Relaxed structures: Im-3m Ta(110) on Pnnm NiSb2(110)

12 cells of Ta(110) on 3 of NiSb2(110), with [1-12] along [1-10]; the film is strained by +1.2% and +1.0% in the plane and −1.1% along its normal. The learned potential PET-MAD placed the film on the substrate, for up to three pairs of terminations. DFT then relaxed up to 6 Å on each side of the interface, with the rest of the substrate held and the rest of the film rigid, and the same atoms of each slab alone.

The strained slab of Im-3m Ta(110) alone (Ta60), relaxed in r2SCAN+rVV10:
60
Lattice="0 8.1468 0 -11.5439 0 0 0 0 22.4" pbc="T T F"
Ta -10.433 2.69 6.699
Ta -7.547 2.691 6.699
Ta -4.662 2.691 6.699
Ta -1.776 2.691 6.699
Ta -9.472 5.406 6.699
Ta -6.586 5.406 6.699
Ta -3.699 5.407 6.699
Ta -0.813 5.406 6.699
Ta -11.396 8.121 6.699
Ta -8.51 8.122 6.699
Ta -5.623 8.121 6.699
Ta -2.737 8.122 6.699
Ta -9.471 1.333 8.897
Ta -6.585 1.333 8.897
Ta -3.699 1.333 8.897
Ta -0.813 1.333 8.897
Ta -11.395 4.048 8.897
Ta -8.509 4.048 8.897
Ta -5.623 4.049 8.897
Ta -2.737 4.049 8.897
Ta -10.433 6.764 8.897
Ta -7.547 6.764 8.897
Ta -4.661 6.764 8.897
Ta -1.775 6.764 8.897
Ta -10.433 2.691 11.201
Ta -7.547 2.691 11.201
Ta -4.661 2.691 11.201
Ta -1.775 2.691 11.201
Ta -9.471 5.407 11.201
Ta -6.585 5.407 11.201
Ta -3.699 5.407 11.201
Ta -0.813 5.407 11.201
Ta -11.395 8.122 11.201
Ta -8.509 8.122 11.201
Ta -5.623 8.122 11.201
Ta -2.737 8.122 11.201
Ta -9.467 1.336 13.544
Ta -6.581 1.336 13.544
Ta -3.695 1.336 13.544
Ta -0.809 1.336 13.544
Ta -11.391 4.051 13.544
Ta -8.505 4.051 13.544
Ta -5.619 4.051 13.544
Ta -2.733 4.051 13.544
Ta -10.429 6.767 13.544
Ta -7.543 6.767 13.544
Ta -4.657 6.767 13.544
Ta -1.771 6.767 13.544
Ta -10.424 2.695 15.721
Ta -7.538 2.695 15.721
Ta -4.652 2.695 15.721
Ta -1.766 2.695 15.721
Ta -9.462 5.411 15.721
Ta -6.576 5.411 15.721
Ta -3.69 5.411 15.721
Ta -0.804 5.411 15.721
Ta -11.386 8.126 15.721
Ta -8.5 8.126 15.721
Ta -5.614 8.126 15.721
Ta -2.728 8.126 15.721

The interface (Ni18Sb36Ta60), relaxed in r2SCAN+rVV10:
114
Lattice="0 8.1468 0 -11.5439 0 0 0 0 35.84" pbc="T T F"
Sb -9.622 3.24 7.104
Sb -5.774 3.24 7.104
Sb -1.926 3.24 7.104
Ni -7.699 1.693 7.687
Ni -3.851 1.693 7.687
Ni -0.003 1.693 7.687
Ni -9.621 5.647 7.768
Ni -5.773 5.647 7.768
Ni -1.925 5.647 7.768
Sb -9.622 0.03 7.954
Sb -5.774 0.03 7.954
Sb -1.926 0.03 7.954
Sb -7.696 5.512 9.247
Sb -3.848 5.512 9.247
Sb 0 5.512 9.247
Sb -7.696 2.738 9.91
Sb -3.848 2.738 9.91
Sb 0 2.738 9.91
Sb -9.62 0.013 10.857
Sb -5.772 0.013 10.857
Sb -1.924 0.013 10.857
Ni -7.696 6.568 11.546
Ni -3.848 6.568 11.546
Ni 0 6.568 11.546
Ni -9.621 2.477 11.575
Ni -5.773 2.477 11.575
Ni -1.925 2.477 11.575
Sb -9.62 4.962 12.12
Sb -5.772 4.962 12.12
Sb -1.924 4.962 12.12
Sb -11.537 2.219 13.25
Sb -7.693 2.219 13.287
Sb -3.858 2.213 13.266
Sb -11.537 7.595 13.869
Sb -7.69 7.588 13.889
Sb -3.873 7.589 13.876
Sb -9.635 4.832 14.933
Sb -1.919 4.872 14.928
Sb -5.777 4.861 14.974
Ni -0.001 3.239 15.488
Ni -7.705 3.258 15.546
Ni -3.844 3.267 15.502
Ni -1.938 7.344 15.526
Ni -9.606 7.299 15.568
Ni -5.777 7.349 15.587
Sb -1.891 1.64 16.625
Sb -5.739 1.813 16.722
Sb -9.681 1.581 16.754
Sb -0.021 7.215 17.215
Sb -3.879 7.258 17.297
Sb -7.624 7.284 17.383
Sb -0.007 4.235 17.672
Sb -8.075 4.336 17.679
Sb -3.512 4.263 17.657
Ta -5.617 0.305 19.511
Ta -2.724 0.403 19.606
Ta -1.757 3.01 19.607
Ta -9.501 5.817 19.621
Ta -8.55 0.349 19.702
Ta -11.415 0.397 19.672
Ta -10.256 2.956 19.698
Ta -6.558 5.747 19.714
Ta -0.85 5.841 19.746
Ta -7.398 2.885 19.818
Ta -4.654 2.928 19.77
Ta -3.732 5.841 19.833
Ta -0.782 1.718 21.948
Ta -11.371 4.419 21.935
Ta -8.493 4.428 21.93
Ta -10.415 7.122 21.931
Ta -7.539 7.109 21.943
Ta -6.542 1.629 21.986
Ta -9.451 1.689 21.981
Ta -3.648 1.672 21.976
Ta -5.6 4.413 21.964
Ta -2.705 4.396 21.964
Ta -4.67 7.167 21.971
Ta -1.766 7.16 21.967
Ta -11.369 0.341 24.246
Ta -8.483 0.341 24.246
Ta -5.597 0.341 24.246
Ta -2.711 0.341 24.246
Ta -10.407 3.057 24.246
Ta -7.521 3.057 24.246
Ta -4.635 3.057 24.246
Ta -1.749 3.057 24.246
Ta -9.445 5.772 24.246
Ta -6.559 5.772 24.246
Ta -3.673 5.772 24.246
Ta -0.787 5.772 24.246
Ta -9.441 1.701 26.588
Ta -6.555 1.701 26.588
Ta -3.669 1.701 26.588
Ta -0.783 1.701 26.588
Ta -11.365 4.417 26.588
Ta -8.479 4.417 26.588
Ta -5.593 4.417 26.588
Ta -2.707 4.417 26.588
Ta -10.403 7.133 26.588
Ta -7.517 7.133 26.588
Ta -4.631 7.133 26.588
Ta -1.745 7.133 26.588
Ta -11.359 0.345 28.766
Ta -8.473 0.345 28.766
Ta -5.587 0.345 28.766
Ta -2.701 0.345 28.766
Ta -10.397 3.061 28.766
Ta -7.511 3.061 28.766
Ta -4.625 3.061 28.766
Ta -1.739 3.061 28.766
Ta -9.435 5.777 28.766
Ta -6.549 5.777 28.766
Ta -3.663 5.777 28.766
Ta -0.777 5.777 28.766

The interface (Ni18Sb36Ta60), relaxed in r2SCAN+rVV10:
114
Lattice="0 8.1468 0 -11.5439 0 0 0 0 35.84" pbc="T T F"
Sb -7.697 2.185 6.967
Sb -3.849 2.185 6.967
Sb -0.001 2.185 6.967
Sb -9.62 8.062 7.798
Sb -5.772 8.062 7.798
Sb -1.924 8.062 7.798
Ni -9.619 2.378 8.633
Ni -5.771 2.378 8.633
Ni -1.923 2.378 8.633
Ni -7.696 6.499 8.659
Ni -3.848 6.499 8.659
Ni 0 6.499 8.659
Sb -9.62 4.88 8.949
Sb -5.772 4.88 8.949
Sb -1.924 4.88 8.949
Sb -11.541 2.205 10.235
Sb -7.693 2.205 10.235
Sb -3.845 2.205 10.235
Sb -7.697 7.58 10.855
Sb -3.849 7.58 10.855
Sb -0.001 7.58 10.855
Sb -9.619 4.877 11.868
Sb -5.771 4.877 11.868
Sb -1.923 4.877 11.868
Ni -7.696 3.283 12.524
Ni -3.848 3.283 12.524
Ni 0 3.283 12.524
Ni -9.62 7.357 12.524
Ni -5.772 7.357 12.524
Ni -1.924 7.357 12.524
Sb -9.608 1.685 13.119
Sb -5.774 1.68 13.144
Sb -1.936 1.686 13.087
Sb -11.543 7.217 14.216
Sb -3.864 7.189 14.25
Sb -7.683 7.209 14.295
Sb -7.688 4.401 14.727
Sb -3.842 4.39 14.722
Sb -0.006 4.428 14.692
Sb -1.958 1.501 16.01
Sb -9.596 1.513 16.068
Sb -5.779 1.479 16.13
Ni -9.673 4.105 16.298
Ni -1.898 4.099 16.291
Ni -5.735 4.019 16.365
Ni -0.011 8.134 16.602
Ni -3.866 8.069 16.694
Ni -7.689 8.061 16.807
Sb -9.741 6.509 17.28
Sb -1.89 6.546 17.326
Sb -5.696 6.351 17.397
Sb -0.045 3.434 17.809
Sb -7.785 3.561 17.774
Sb -3.691 3.518 17.855
Ta -0.295 7.458 19.601
Ta -9.854 4.785 19.702
Ta -3.248 7.635 19.653
Ta -2.203 2.032 19.763
Ta -5.112 2.111 19.831
Ta -1.355 4.878 19.782
Ta -8.979 7.497 19.779
Ta -6.136 7.684 19.754
Ta -10.81 1.878 19.898
Ta -7.952 1.937 19.915
Ta -7.018 4.97 19.98
Ta -4.26 5.059 20.009
Ta -1.273 0.741 22.016
Ta -0.32 3.459 22.038
Ta -10.914 6.157 22.017
Ta -2.233 6.208 22.021
Ta -9.925 0.713 22.116
Ta -7.026 0.744 22.135
Ta -4.142 0.774 22.068
Ta -3.172 3.441 22.058
Ta -9.002 3.469 22.056
Ta -6.071 3.46 22.09
Ta -8.051 6.202 22.128
Ta -5.148 6.261 22.143
Ta -10.899 2.115 24.371
Ta -8.014 2.115 24.371
Ta -5.128 2.115 24.371
Ta -2.242 2.115 24.371
Ta -9.938 4.831 24.371
Ta -7.051 4.831 24.371
Ta -4.165 4.831 24.371
Ta -1.28 4.831 24.371
Ta -8.976 7.546 24.371
Ta -6.09 7.546 24.371
Ta -3.204 7.546 24.371
Ta -0.318 7.546 24.371
Ta -9.933 0.76 26.713
Ta -7.047 0.76 26.713
Ta -4.161 0.76 26.713
Ta -1.275 0.76 26.713
Ta -8.971 3.475 26.713
Ta -6.085 3.475 26.713
Ta -3.199 3.475 26.713
Ta -0.313 3.475 26.713
Ta -10.895 6.191 26.713
Ta -8.009 6.191 26.713
Ta -5.123 6.191 26.713
Ta -2.237 6.191 26.713
Ta -10.89 2.119 28.891
Ta -8.004 2.119 28.891
Ta -5.118 2.119 28.891
Ta -2.232 2.119 28.891
Ta -9.928 4.835 28.891
Ta -7.042 4.835 28.891
Ta -4.156 4.835 28.891
Ta -1.27 4.835 28.891
Ta -8.966 7.551 28.891
Ta -6.08 7.551 28.891
Ta -3.194 7.551 28.891
Ta -0.308 7.551 28.891
